Relaxed point defects in Y2Si3O3N4 (P-421m)

Each is one defect in a periodic cell, named by the atoms that it adds and removes. Nearby atoms may have rearranged, and its site needn't be the most stable one. Unless it was free, the lattice is the bulk crystal's, which may come from another functional.

Y in place of one O atom (N32O23Si24Y17, charge -2, atomic moments summing to 0.7 μB), loosely relaxed in r2SCAN:
96
Lattice="-7.592 -7.592 0 7.592 -7.592 0 0 -7.592 9.8049" pbc="T T T"
Si -4.908 -8.654 0.257
Si 2.714 -8.601 0.262
Si 4.948 -6.468 0.269
Si -2.746 -6.403 0.314
N 2.895 -10.148 0.875
N 1.353 -7.84 0.937
O 3.974 -7.687 0.891
O -3.895 -7.472 0.901
N -1.155 -14.397 0.971
N -3.248 -12.659 0.998
N -4.328 -10.055 0.999
N -6.346 -8.165 0.999
N -1.349 -7.064 1.016
N -3.218 -4.925 1.069
O 1.051 -12.487 1.343
O -0.933 -2.617 1.334
O -1.028 -10.335 1.355
O 0.937 -4.76 1.36
Y -1.235 -12.534 2.41
Y 2.616 -6.214 2.389
Y 2.375 -13.998 2.549
Y -6.318 -10.113 2.461
Y 0.991 -9.572 2.462
Y -2.621 -8.832 2.495
Y 5.737 -8.401 2.592
Y -1.199 -5.261 2.566
Y 3.827 -10.734 2.887
O -2.717 -14.047 3.534
O -4.843 -8.593 3.532
O -2.851 -6.737 3.5
N -5.058 -11.964 3.848
N 0.399 -13.859 3.907
N -2.524 -10.817 3.896
N -0.703 -8.79 3.905
N 0.637 -6.348 3.86
O 0.011 -3.806 3.917
N -0.234 -16.553 3.969
O 0.06 -11.281 4.003
N 2.597 -12.31 4.189
N 5.248 -11.992 4.497
Si 6.278 -10.383 4.542
Si -1.124 -10.251 4.642
Si 1.098 -4.881 4.584
Si 1.01 -12.487 4.693
Si -3.814 -11.404 4.899
Si 2.698 -8.946 4.907
Si 0.012 -7.567 4.925
Si 0.037 -15.198 4.973
Si 4.913 -13.907 5.138
Si 2.729 -16.256 5.18
Si -2.728 -14.126 5.18
Si 3.732 -11.723 5.406
O 3.951 -15.289 5.705
O -3.868 -15.229 5.702
N 1.289 -8.284 5.83
N -1.316 -14.69 5.939
N -3.238 -12.687 5.916
N -4.47 -10.145 5.886
N -1.232 -6.892 5.898
N 1.372 -15.605 5.985
N 3.277 -10.216 6.059
O -6.575 -12.39 6.218
O -0.95 -17.997 6.25
O 0.841 -12.349 6.311
O -1.048 -10.341 6.269
N 4.117 -12.955 6.444
Y -2.5 -16.565 7.173
Y 1.251 -17.697 7.289
Y -5.08 -13.947 7.292
Y 6.327 -12.67 7.325
Y 1.275 -10.043 7.319
Y -1.328 -12.652 7.353
Y -2.475 -8.762 7.357
Y 2.426 -14.004 7.451
O -4.821 -16.143 8.433
O 2.806 -16.117 8.43
O 4.895 -14.262 8.478
O -2.835 -14.06 8.49
N -6.971 -13.89 8.71
N -5.056 -12.005 8.698
N -2.516 -18.394 8.782
N -0.512 -16.447 8.782
N 0.38 -13.785 8.753
N 2.474 -11.961 8.832
N -2.561 -10.683 8.814
N -0.585 -8.779 8.75
O 0.012 -18.974 8.941
O -0.037 -11.289 8.893
Si 1.137 -20.086 9.513
Si -1.101 -17.846 9.513
Si 1.022 -12.422 9.531
Si -1.115 -10.18 9.531
Si 3.73 -18.933 9.711
Si -7.553 -15.118 9.745
Si -0.052 -15.1 9.757
Si 3.781 -11.366 9.785

Y in place of one N atom (N31O24Si24Y17, charge +2), loosely relaxed in r2SCAN:
96
Lattice="-7.592 -7.592 0 7.592 -7.592 0 0 -7.592 9.8049" pbc="T T T"
Si 0.028 -7.659 -0.001
Si 2.718 -8.81 0.31
Si -4.859 -8.667 0.274
Si 4.922 -6.576 0.275
Si -2.679 -6.54 0.253
N -6.42 -8.475 0.872
O 3.914 -7.771 0.902
O -3.965 -7.397 0.947
N 4.197 -5.183 0.941
N -2.873 -4.981 0.853
N -1.184 -14.579 1.049
N -4.195 -10.067 0.997
N 1.327 -8.171 1.043
N -1.306 -7.184 1.022
N 3.18 -10.281 1.072
O 1.035 -4.842 1.34
O -1.017 -2.789 1.338
O 1.184 -12.636 1.44
O -1.05 -10.409 1.4
Y -6.167 -10.335 2.35
Y -1.063 -5.189 2.366
Y -1.819 -12.361 2.473
Y 5.085 -8.973 2.504
Y -2.575 -8.756 2.472
Y 2.516 -6.431 2.467
Y 0.756 -14.697 2.645
Y 3.233 -12.582 2.552
Y 1.13 -9.943 2.574
O -2.795 -14.162 3.544
O -5.087 -8.618 3.517
O -2.763 -6.454 3.501
O 2.822 -8.556 3.553
N -0.597 -16.44 3.919
N -5.034 -12.053 3.87
N 5.063 -10.902 3.907
N -2.623 -10.672 3.893
N -0.579 -8.922 3.887
N 0.582 -6.37 3.873
O -0.193 -11.628 3.969
O 0.058 -3.819 3.975
N 2.327 -11.328 4.141
Si 1.157 -12.572 4.595
Si -1.123 -10.35 4.635
Si 6.526 -10.34 4.618
Si 1.127 -4.956 4.637
Si -3.848 -11.352 4.921
Si -0.03 -7.625 4.912
Si -0.13 -15.151 5.109
Si 3.798 -11.219 5.091
Si 2.571 -16.267 5.159
Si -2.745 -14.041 5.188
Si 4.848 -14.038 5.153
Si 2.696 -8.654 5.198
O 3.781 -15.223 5.68
O -3.984 -14.974 5.746
N 4.231 -12.664 5.931
N -3.106 -12.558 5.887
N -4.523 -10.114 5.887
N 1.214 -8.277 5.907
N -1.31 -6.972 5.875
N 1.228 -15.696 6.024
N -1.456 -14.721 6.064
N 3.448 -9.903 6.086
O -0.954 -18.041 6.246
O 0.959 -12.451 6.261
O -6.581 -12.45 6.265
O -0.999 -10.419 6.254
Y 2.45 -13.911 7.316
Y -1.298 -12.669 7.33
Y 1.278 -10.112 7.337
Y -2.545 -8.88 7.313
Y 1.266 -17.723 7.376
Y -2.505 -16.436 7.422
Y -5.1 -13.928 7.407
Y 6.318 -12.705 7.358
O 4.838 -14.252 8.449
O -2.798 -14.238 8.439
O 2.795 -16.294 8.485
O -4.761 -16.149 8.453
N 2.472 -11.881 8.741
N -2.545 -10.735 8.695
N -0.644 -8.89 8.686
N -2.45 -18.531 8.771
N -0.515 -16.542 8.803
N -6.995 -13.964 8.779
N 0.584 -13.946 8.815
N -5.021 -12.079 8.816
O -0.046 -11.422 8.916
O 0.07 -19.049 9.038
Si 1.097 -12.502 9.495
Si -1.128 -10.29 9.505
Si 1.161 -20.184 9.594
Si -1.074 -17.943 9.556
Si -3.73 -11.392 9.693
Si 3.794 -11.402 9.728
Si -0.029 -7.675 9.678

Y in place of one N atom (N31O24Si24Y17, charge +4), loosely relaxed in r2SCAN:
96
Lattice="-7.592 -7.592 0 7.592 -7.592 0 0 -7.592 9.8049" pbc="T T T"
Si 0.047 -7.663 0.006
Si 4.857 -6.586 0.237
Si -2.609 -6.507 0.222
Si 2.688 -8.822 0.305
Si -4.827 -8.634 0.28
N -6.394 -8.343 0.878
O 3.841 -7.746 0.913
O -3.887 -7.388 0.939
N 6.347 -7.069 0.92
N 4.134 -5.189 0.878
N -2.899 -4.979 0.899
N -4.175 -10.048 1.008
N -1.249 -7.106 1.024
N 3.183 -10.269 1.084
N 1.284 -8.262 1.064
O 1.125 -12.752 1.435
O -1.079 -10.399 1.412
O 1.045 -4.797 1.365
O -1.019 -2.748 1.357
Y 3.16 -13.07 2.398
Y -6.077 -10.289 2.373
Y 2.414 -6.467 2.415
Y -1.063 -5.089 2.388
Y 0.285 -14.741 2.494
Y -2.153 -12.144 2.522
Y 1.155 -10.083 2.524
Y 4.938 -9.074 2.473
Y -2.45 -8.674 2.474
O -2.673 -14.145 3.517
O 2.802 -8.625 3.548
O -5.11 -8.502 3.533
O -2.721 -6.496 3.52
N -4.98 -12.021 3.822
N 5.092 -10.866 3.931
N -0.437 -8.935 3.895
N 0.57 -6.302 3.873
N -0.574 -16.323 3.971
N 2.377 -11.795 4.045
O -0.27 -11.658 3.99
N -2.644 -10.505 3.986
O 0.114 -3.708 3.984
Si 6.54 -10.278 4.637
Si 1.159 -4.896 4.618
Si 0.99 -12.597 4.695
Si -1.099 -10.289 4.665
Si 0.036 -7.596 4.923
Si -3.862 -11.312 4.957
Si 3.794 -11.345 5.039
Si 2.599 -16.242 5.165
Si 4.906 -14.068 5.179
Si -2.691 -14.031 5.162
Si 2.719 -8.674 5.197
Si -0.042 -15.199 5.255
O 3.797 -15.21 5.697
O -3.789 -15.123 5.75
N -3.162 -12.577 5.869
N -4.563 -10.102 5.904
N 1.306 -8.145 5.941
N -1.273 -7.032 5.895
N -1.334 -14.552 6.04
N 4.339 -12.683 5.957
N 3.305 -10.039 6.006
N 1.297 -15.669 6.103
O -6.547 -12.399 6.245
O -0.939 -17.953 6.26
O 0.917 -12.416 6.321
O -0.982 -10.405 6.275
Y -5.072 -13.927 7.345
Y 6.339 -12.708 7.347
Y -1.332 -12.606 7.344
Y 1.272 -10.106 7.347
Y -2.539 -8.884 7.318
Y 1.276 -17.727 7.405
Y -2.521 -16.485 7.402
Y 2.52 -13.902 7.39
O 4.779 -14.273 8.413
O -2.749 -14.208 8.418
O 2.789 -16.309 8.489
O -4.721 -16.142 8.46
N -0.58 -8.952 8.642
N -7.031 -13.947 8.693
N 2.432 -11.8 8.727
N -2.562 -10.724 8.727
N -2.456 -18.523 8.753
N -0.567 -16.517 8.807
N 0.711 -13.977 8.866
N -5.021 -12.116 8.856
O -0.101 -11.484 8.961
O 0.075 -19.028 9.073
Si 1.105 -12.49 9.518
Si -1.129 -10.297 9.518
Si 1.135 -20.214 9.576
Si -1.091 -17.932 9.56
Si -0.02 -7.682 9.566
Si -3.748 -11.389 9.728
Si 3.773 -11.374 9.689

Y in place of one N atom (N31O24Si24Y17, charge +6), loosely relaxed in r2SCAN:
96
Lattice="-7.592 -7.592 0 7.592 -7.592 0 0 -7.592 9.8049" pbc="T T T"
Si -2.617 -6.541 0.191
Si 2.714 -8.809 0.284
Si -4.848 -8.61 0.329
Si 4.892 -6.579 0.285
N -2.818 -4.977 0.8
N -6.414 -8.368 0.945
O 3.861 -7.743 0.903
O -3.935 -7.328 0.948
N 4.167 -5.17 0.895
N -1.208 -14.591 1.045
N -4.163 -10.027 1.001
N 1.305 -8.235 1.023
N -1.278 -7.196 0.985
N 3.2 -10.277 1.052
O 1.053 -4.836 1.349
O -1.046 -10.394 1.389
O -1.049 -2.783 1.358
O 1.191 -12.749 1.476
Y 3.281 -12.899 2.343
Y -1.017 -5.186 2.335
Y -6.075 -10.357 2.364
Y 1.127 -9.982 2.449
Y 4.953 -9.027 2.433
Y -2.497 -8.712 2.448
Y -2 -12.238 2.452
Y 2.465 -6.438 2.467
Y 0.465 -14.79 2.633
O -2.852 -14.119 3.492
O -5.115 -8.475 3.482
O -2.711 -6.477 3.509
O 2.781 -8.659 3.557
N -0.614 -16.369 3.812
N -5.068 -12.016 3.854
N 5.023 -10.885 3.908
N -2.651 -10.615 3.936
N -0.461 -8.97 3.892
N 0.557 -6.338 3.891
O -0.24 -11.718 4.046
O 0.035 -3.769 3.987
N 2.428 -11.805 4.095
Si 6.484 -10.287 4.467
Si 1.095 -4.919 4.648
Si -1.169 -10.288 4.665
Si 1.071 -12.099 4.922
Si -3.898 -11.343 4.939
Si 0.033 -7.634 4.929
Si 2.589 -16.213 5.12
Si -2.737 -14.025 5.13
Si 3.86 -11.35 5.117
Si 4.927 -14.076 5.17
Si 2.721 -8.698 5.206
Si -0.306 -15.735 5.45
O 3.78 -15.184 5.678
O -3.743 -15.189 5.772
N -1.255 -14.436 5.822
N 1.267 -15.553 5.943
N -3.258 -12.612 5.903
N -4.572 -10.078 5.857
N -1.281 -7.098 5.906
N 4.424 -12.685 5.992
N 3.274 -10.07 6.047
N 1.312 -8.155 5.951
O -0.879 -17.371 6.058
O -6.664 -12.361 6.276
O -0.997 -10.42 6.263
O 0.934 -12.337 6.455
Y -5.07 -13.929 7.33
Y -1.363 -12.622 7.348
Y -2.53 -8.87 7.312
Y 1.376 -17.779 7.448
Y 2.517 -13.933 7.401
Y -2.631 -16.506 7.497
Y 6.372 -12.889 7.452
Y 1.259 -10.004 7.48
O -2.762 -14.272 8.384
O 2.807 -16.279 8.462
O -4.769 -16.13 8.5
O 4.828 -14.293 8.461
N -2.444 -18.516 8.737
N -0.508 -16.553 8.745
N 2.45 -11.82 8.739
N -2.551 -10.725 8.669
N -0.622 -8.911 8.713
N -6.99 -13.985 8.756
N 0.654 -13.963 8.82
N -5.024 -12.095 8.829
O -0.082 -11.45 8.951
O 0.074 -19.083 9.082
Si -1.059 -17.944 9.532
Si 1.101 -12.496 9.497
Si -1.145 -10.304 9.525
Si 1.166 -20.231 9.61
Si -3.722 -11.382 9.671
Si 3.788 -11.373 9.695
Si -0.032 -7.672 9.67
Si 0.046 -15.271 9.761

Y in place of one N atom (N31O24Si24Y17, charge +3, atomic moments summing to 0.7 μB), loosely relaxed in r2SCAN:
96
Lattice="-7.592 -7.592 0 7.592 -7.592 0 0 -7.592 9.8049" pbc="T T T"
Si -2.645 -6.527 0.236
Si 2.713 -8.815 0.31
Si -4.844 -8.637 0.285
Si 4.898 -6.579 0.263
N -6.408 -8.408 0.884
O 3.892 -7.765 0.913
O -3.939 -7.369 0.95
N 4.157 -5.187 0.908
N -2.861 -4.973 0.853
N -1.202 -14.592 1
N -4.181 -10.05 1.001
N 1.316 -8.204 1.049
N -1.285 -7.164 1.024
N 3.186 -10.281 1.076
O -1.018 -2.765 1.346
O 1.148 -12.673 1.422
O -1.059 -10.394 1.398
O 1.039 -4.828 1.35
Y -6.114 -10.323 2.354
Y 2.475 -6.448 2.447
Y -1.067 -5.142 2.377
Y 3.185 -12.788 2.455
Y -1.988 -12.23 2.481
Y 1.141 -10.006 2.542
Y 5.024 -9.023 2.496
Y -2.526 -8.706 2.474
Y 0.512 -14.721 2.597
O -2.727 -14.146 3.537
O -5.13 -8.602 3.538
O -2.761 -6.477 3.505
O 2.816 -8.589 3.555
N -5.005 -12.042 3.855
N 5.077 -10.909 3.909
N -2.632 -10.591 3.938
N -0.508 -8.931 3.888
N 0.578 -6.339 3.872
N -0.621 -16.394 3.957
O -0.24 -11.656 3.982
O 0.09 -3.766 3.977
N 2.353 -11.53 4.077
Si 1.081 -12.58 4.633
Si 6.523 -10.329 4.627
Si 1.143 -4.929 4.628
Si -1.11 -10.322 4.651
Si -3.849 -11.337 4.945
Si 0.001 -7.612 4.915
Si 3.794 -11.282 5.06
Si 2.58 -16.276 5.171
Si -0.087 -15.231 5.207
Si 4.864 -14.055 5.161
Si -2.708 -14.031 5.18
Si 2.712 -8.66 5.202
O 3.772 -15.216 5.681
O -3.876 -15.049 5.758
N 4.267 -12.68 5.944
N -3.125 -12.567 5.887
N -4.521 -10.116 5.913
N 1.26 -8.211 5.925
N -1.301 -7.002 5.875
N 3.388 -9.968 6.05
N 1.258 -15.72 6.083
N -1.384 -14.632 6.058
O -0.96 -18.017 6.252
O -6.566 -12.427 6.255
O 0.95 -12.441 6.281
O -0.981 -10.409 6.265
Y 6.32 -12.709 7.349
Y -1.302 -12.641 7.347
Y 1.277 -10.098 7.349
Y -2.543 -8.879 7.313
Y 1.281 -17.741 7.402
Y -2.517 -16.46 7.406
Y -5.082 -13.927 7.375
Y 2.484 -13.907 7.357
O 4.807 -14.259 8.436
O -2.776 -14.234 8.427
O 2.799 -16.296 8.49
O -4.744 -16.143 8.462
N -7.004 -13.957 8.732
N 2.454 -11.847 8.732
N -2.546 -10.725 8.7
N -0.62 -8.904 8.672
N -2.457 -18.52 8.76
N -0.529 -16.531 8.795
N 0.622 -13.951 8.831
N -5.021 -12.087 8.827
O -0.059 -11.43 8.935
O 0.061 -19.045 9.041
Si -1.081 -17.933 9.549
Si 1.098 -12.493 9.505
Si -1.128 -10.284 9.51
Si 1.147 -20.194 9.575
Si -0.024 -7.666 9.634
Si -3.73 -11.387 9.697
Si 3.782 -11.384 9.706
Si 0.036 -15.253 9.804

Y in place of one N atom (N31O24Si24Y17, charge +1, atomic moments summing to 0.7 μB), relaxed in r2SCAN:
96
Lattice="-7.592 -7.592 0 7.592 -7.592 0 0 -7.592 9.8049" pbc="T T T"
Si 0.027 -7.654 0.003
Si 2.713 -8.803 0.319
Si -4.865 -8.667 0.262
Si 4.911 -6.563 0.275
Si -2.68 -6.538 0.253
N -6.425 -8.487 0.845
O 3.908 -7.764 0.907
O -3.966 -7.4 0.936
N -2.885 -4.982 0.856
N -1.194 -14.584 1.015
N -4.199 -10.06 0.992
N 1.325 -8.159 1.048
N -1.307 -7.175 1.022
N 4.213 -5.175 0.962
N 3.177 -10.276 1.07
O 1.03 -4.831 1.342
O -1.022 -2.788 1.335
O 1.196 -12.619 1.399
O -1.017 -10.407 1.398
Y -6.165 -10.308 2.35
Y -1.076 -5.181 2.372
Y 3.193 -12.63 2.543
Y -1.661 -12.447 2.485
Y 5.08 -8.973 2.509
Y -2.589 -8.789 2.463
Y 2.546 -6.399 2.471
Y 1.13 -9.938 2.593
Y 0.693 -14.72 2.671
O -2.823 -14.196 3.545
O -5.066 -8.654 3.543
O -2.77 -6.458 3.507
O 2.818 -8.558 3.558
N -0.618 -16.439 3.937
N -5.038 -12.04 3.879
N 5.059 -10.906 3.908
N -2.618 -10.672 3.888
N -0.609 -8.875 3.884
N 0.584 -6.351 3.874
O -0.167 -11.509 3.999
O 0.055 -3.806 3.977
N 2.328 -11.368 4.121
Si 1.096 -12.613 4.543
Si -1.142 -10.302 4.641
Si 6.514 -10.338 4.625
Si 1.126 -4.939 4.638
Si -3.827 -11.356 4.911
Si -0.036 -7.602 4.908
Si -0.087 -15.158 5.13
Si 3.78 -11.235 5.074
Si 2.582 -16.291 5.181
Si -2.724 -14.064 5.183
Si 4.842 -14.037 5.156
Si 2.696 -8.657 5.201
O 3.775 -15.219 5.694
O -3.959 -15 5.765
N 4.226 -12.664 5.936
N -3.092 -12.577 5.872
N -4.486 -10.129 5.911
N 1.213 -8.266 5.899
N -1.311 -6.953 5.88
N 1.235 -15.758 6.069
N -1.436 -14.735 6.072
N 3.428 -9.922 6.08
O 0.932 -12.456 6.238
O -0.971 -18.054 6.253
O -6.58 -12.44 6.266
O -1.02 -10.379 6.264
Y 2.438 -13.895 7.295
Y -1.291 -12.67 7.319
Y 1.269 -10.113 7.326
Y -2.559 -8.876 7.326
Y 1.283 -17.738 7.386
Y -2.507 -16.445 7.419
Y -5.089 -13.925 7.396
Y 6.303 -12.695 7.36
O -4.752 -16.148 8.44
O -2.796 -14.234 8.438
O 4.817 -14.242 8.446
O 2.8 -16.297 8.495
N 2.479 -11.883 8.748
N -2.542 -10.739 8.7
N -0.65 -8.886 8.677
N -2.449 -18.526 8.78
N -0.515 -16.539 8.806
N -6.985 -13.967 8.761
N 0.581 -13.939 8.814
N -5.016 -12.067 8.792
O -0.041 -11.415 8.912
O 0.065 -19.053 9.018
Si 1.1 -12.498 9.499
Si -1.125 -10.284 9.501
Si 1.168 -20.182 9.569
Si -1.068 -17.942 9.56
Si -3.733 -11.388 9.697
Si 3.804 -11.407 9.75
Si -0.027 -7.672 9.671

Y in place of one N atom (N31O24Si24Y17, charge +5, atomic moments summing to 0.6 μB), loosely relaxed in r2SCAN:
96
Lattice="-7.592 -7.592 0 7.592 -7.592 0 0 -7.592 9.8049" pbc="T T T"
Si -2.63 -6.53 0.208
Si 2.707 -8.807 0.301
Si -4.854 -8.611 0.319
Si 4.892 -6.577 0.286
N -2.842 -4.973 0.831
N -6.41 -8.361 0.95
O 3.856 -7.736 0.913
N 4.171 -5.167 0.896
N -1.213 -14.611 1.037
N -4.176 -10.034 0.991
N 1.301 -8.228 1.038
O -3.934 -7.341 0.952
N -1.279 -7.175 0.994
N 3.206 -10.27 1.064
O 1.057 -4.836 1.348
O -1.054 -10.385 1.386
O -1.027 -2.786 1.35
O 1.176 -12.729 1.466
Y -1.029 -5.178 2.342
Y 3.243 -12.86 2.396
Y -6.081 -10.343 2.361
Y 4.964 -9.029 2.428
Y -1.993 -12.217 2.463
Y 1.14 -9.997 2.509
Y -2.497 -8.705 2.457
Y 2.471 -6.436 2.47
Y 0.447 -14.775 2.657
O -2.8 -14.123 3.503
O -5.133 -8.53 3.519
O -2.731 -6.479 3.509
O 2.802 -8.617 3.56
N -0.615 -16.381 3.832
N -5.047 -12.013 3.872
N 5.032 -10.901 3.886
N -2.638 -10.598 3.934
N -0.48 -8.941 3.89
N 0.563 -6.328 3.892
O -0.241 -11.655 4.001
O 0.048 -3.768 3.988
N 2.405 -11.633 4.061
Si 6.478 -10.305 4.47
Si 1.076 -12.394 4.731
Si -1.132 -10.3 4.656
Si 1.109 -4.914 4.652
Si -3.86 -11.338 4.947
Si 0.018 -7.621 4.926
Si -2.713 -14.031 5.143
Si 3.818 -11.311 5.086
Si 2.589 -16.249 5.152
Si 4.898 -14.061 5.168
Si 2.722 -8.672 5.207
Si -0.304 -15.784 5.48
O 3.752 -15.172 5.684
O -3.786 -15.13 5.778
N -1.278 -14.518 5.889
N -3.191 -12.599 5.896
N -4.508 -10.09 5.9
N 1.295 -8.162 5.943
N -1.298 -7.067 5.899
N 1.257 -15.679 6.022
N 4.371 -12.665 5.966
O -0.902 -17.424 6.068
N 3.332 -10.014 6.055
O -6.653 -12.359 6.278
O 0.954 -12.383 6.335
O -0.989 -10.413 6.264
Y -5.078 -13.923 7.347
Y -1.313 -12.638 7.327
Y -2.532 -8.88 7.309
Y 2.485 -13.914 7.364
Y 6.349 -12.868 7.446
Y 1.26 -10.066 7.393
Y 1.383 -17.77 7.455
Y -2.635 -16.479 7.492
O -2.771 -14.249 8.4
O 2.812 -16.288 8.481
O -4.777 -16.126 8.491
O 4.829 -14.287 8.46
N -2.447 -18.514 8.733
N 2.455 -11.836 8.725
N -2.542 -10.73 8.682
N -0.602 -8.916 8.699
N -0.519 -16.541 8.756
N -7.001 -13.974 8.756
N 0.648 -13.963 8.821
N -5.025 -12.088 8.837
O -0.07 -11.455 8.938
O 0.068 -19.071 9.069
Si -1.066 -17.936 9.532
Si 1.107 -12.5 9.498
Si -1.128 -10.304 9.515
Si 1.158 -20.218 9.608
Si -3.72 -11.381 9.684
Si 3.786 -11.376 9.69
Si -0.025 -7.677 9.668
Si 0.043 -15.266 9.775

Y in place of one Si atom (N32O24Si23Y17, charge -1), loosely relaxed in r2SCAN:
96
Lattice="-7.592 -7.592 0 7.592 -7.592 0 0 -7.592 9.8049" pbc="T T T"
Si 3.783 -11.349 0.177
Si 0.038 -7.602 0.178
Si -2.705 -6.5 0.234
Si -4.893 -8.688 0.277
Si 4.903 -6.484 0.292
N -1.22 -14.562 0.949
O -3.79 -7.588 0.879
N -3.181 -12.609 0.952
N -4.369 -10.095 1.043
N -6.299 -8.16 1.043
O 3.857 -7.534 1.015
N -1.31 -6.989 0.991
N -3.196 -5.106 0.991
O 0.988 -12.391 1.38
O -1 -10.402 1.381
N 3.254 -10.285 1.394
N 1.104 -8.13 1.393
O 0.994 -4.751 1.379
O -0.955 -2.801 1.38
Y -1.274 -12.663 2.409
Y -6.307 -10.102 2.413
Y 2.444 -6.404 2.449
Y -1.28 -5.076 2.421
Y 2.502 -13.883 2.459
Y -2.496 -8.886 2.461
Y 4.981 -8.947 2.452
Y 1.33 -10.055 2.577
O -4.753 -8.549 3.44
O -2.811 -14.198 3.536
O -2.724 -6.518 3.517
O 2.817 -8.572 3.626
N -0.663 -16.462 3.841
N 0.485 -13.885 3.823
N -5.076 -12.046 3.84
N -2.498 -10.903 3.823
N 5.063 -10.874 3.916
N 0.516 -6.324 3.915
N 2.535 -12.093 3.995
N -0.707 -8.851 3.997
O 0.029 -3.766 4.019
O 0.036 -11.352 4.056
Si 6.472 -10.289 4.616
Si 1.099 -4.915 4.615
Si 1.061 -12.532 4.651
Si -1.145 -10.327 4.652
Si -0.049 -15.191 4.811
Si -3.803 -11.437 4.81
Si 3.797 -11.416 4.949
Si -0.027 -7.589 4.949
Si 2.716 -16.265 5.073
Si 4.935 -14.043 5.149
Si -2.714 -14.102 5.153
Si 2.691 -8.696 5.24
O 3.822 -15.159 5.634
N 1.254 -15.773 5.747
N -4.382 -10.133 5.747
O -3.796 -15.187 5.854
N -1.281 -14.616 5.9
N -3.231 -12.67 5.9
N 4.408 -12.659 5.973
N 3.211 -10.13 5.951
N 1.259 -8.173 5.951
N -1.27 -6.974 5.971
O -0.991 -17.953 6.258
O 0.911 -12.457 6.289
O -6.564 -12.378 6.256
O -1.067 -10.479 6.289
Y 1.28 -17.701 7.123
Y -1.313 -12.7 7.243
Y 2.536 -13.913 7.295
Y -2.527 -8.852 7.295
Y -2.478 -16.463 7.376
Y -5.076 -13.867 7.371
Y 6.276 -12.701 7.37
Y 1.271 -10.118 7.395
O 2.897 -16.084 7.77
O -4.784 -16.171 8.447
O -2.796 -14.184 8.405
O 4.784 -14.194 8.453
N -2.528 -18.265 8.807
N -6.877 -13.915 8.803
N 2.466 -11.817 8.773
N -0.429 -8.92 8.774
N 2.492 -19.348 8.858
O -0.084 -19.064 8.907
N -0.37 -16.487 8.86
O -0.17 -11.556 8.928
N 0.851 -14.037 8.953
N -2.651 -10.532 8.955
Si 1.107 -20.041 9.554
Si -1.062 -17.872 9.556
Si 1.123 -12.49 9.555
Si -1.103 -10.263 9.556
Si -3.798 -18.924 9.796
Y 2.564 -16.414 9.78
Si -7.535 -15.183 9.794

Si in place of one O atom (N32O23Si25Y16, charge +2), loosely relaxed in r2SCAN:
96
Lattice="-7.592 -7.592 0 7.592 -7.592 0 0 -7.592 9.8049" pbc="T T T"
Si 0.023 -7.599 0.003
Si 3.819 -11.341 0.131
Si 4.833 -6.355 0.173
Si -5.016 -8.622 0.301
Si -2.74 -6.498 0.262
Si 2.78 -8.663 0.405
N -1.181 -14.135 0.73
O 3.936 -7.571 0.895
O -3.891 -7.535 0.911
N -4.479 -10.052 1.015
N -1.314 -7.065 0.984
N 4.205 -5.005 0.979
N 1.314 -8.155 1.077
N -6.447 -8.059 1.082
N -3.196 -5.069 1.054
N 3.232 -10.105 1.33
O 0.99 -12.293 1.392
O -1.058 -10.318 1.357
O 1.006 -4.8 1.364
O -0.826 -2.685 1.45
Y -1.275 -15.68 2.363
Y -1.452 -12.394 2.352
Y 1.069 -10.097 2.439
Y 2.571 -6.189 2.389
Y -1.271 -5.191 2.407
Y 2.448 -13.881 2.508
Y -6.216 -10.224 2.523
Y -2.588 -8.819 2.491
Si 4.12 -9.607 2.886
O -2.651 -14.032 3.478
O -2.784 -6.609 3.537
O -4.821 -8.56 3.578
N 0.432 -13.986 3.881
N -5.131 -11.911 3.882
N 4.918 -10.875 3.881
N -2.601 -10.752 3.891
N -0.632 -8.875 3.871
N 0.749 -6.417 3.868
N 2.428 -12.052 3.983
O -0.109 -11.406 4.031
O -0.178 -4.009 4.041
N -0.308 -16.633 4.106
Si 0.957 -12.548 4.646
Si 6.433 -10.389 4.644
Si 1.085 -4.957 4.647
Si -1.18 -10.263 4.671
Si -3.844 -11.379 4.919
Si 0.043 -7.632 4.868
Si 3.698 -11.507 5.018
Si 0.051 -15.22 5.071
Si -2.682 -14.095 5.124
Si 2.712 -8.866 5.065
Si 2.713 -16.272 5.217
Si 4.942 -14.128 5.174
O -3.839 -15.213 5.596
O 3.921 -15.283 5.81
N 1.283 -8.328 5.83
N -3.224 -12.681 5.892
N -4.447 -10.138 5.948
N -1.176 -6.936 5.875
N -1.325 -14.689 5.958
N 4.349 -12.752 5.955
N 3.263 -10.178 6.019
N 1.385 -15.614 6.054
O -1.157 -18.085 6.271
O -6.565 -12.398 6.273
O 0.859 -12.431 6.276
O -1.095 -10.377 6.3
Y -2.566 -16.501 7.336
Y -5.022 -13.862 7.322
Y -1.304 -12.697 7.345
Y 6.319 -12.672 7.303
Y 1.268 -10.093 7.348
Y 1.343 -17.673 7.435
Y 2.512 -13.876 7.36
Y -2.541 -8.898 7.463
O -2.863 -14.162 8.434
O 4.701 -14.142 8.368
O -4.899 -16.138 8.469
O 2.845 -16.28 8.579
N -6.8 -13.842 8.717
N 2.451 -11.87 8.736
N -2.58 -18.308 8.816
N -0.509 -16.467 8.771
N 0.595 -13.902 8.818
N -0.579 -8.787 8.825
N 2.519 -19.343 8.89
O -0.075 -19.012 8.924
O -0.073 -11.375 8.939
N -2.543 -10.658 8.979
Si -1.13 -17.841 9.511
Si 1.075 -12.453 9.521
Si 1.12 -20.002 9.558
Si -1.063 -10.205 9.632
Si -7.532 -15.025 9.66
Si 3.701 -11.29 9.766
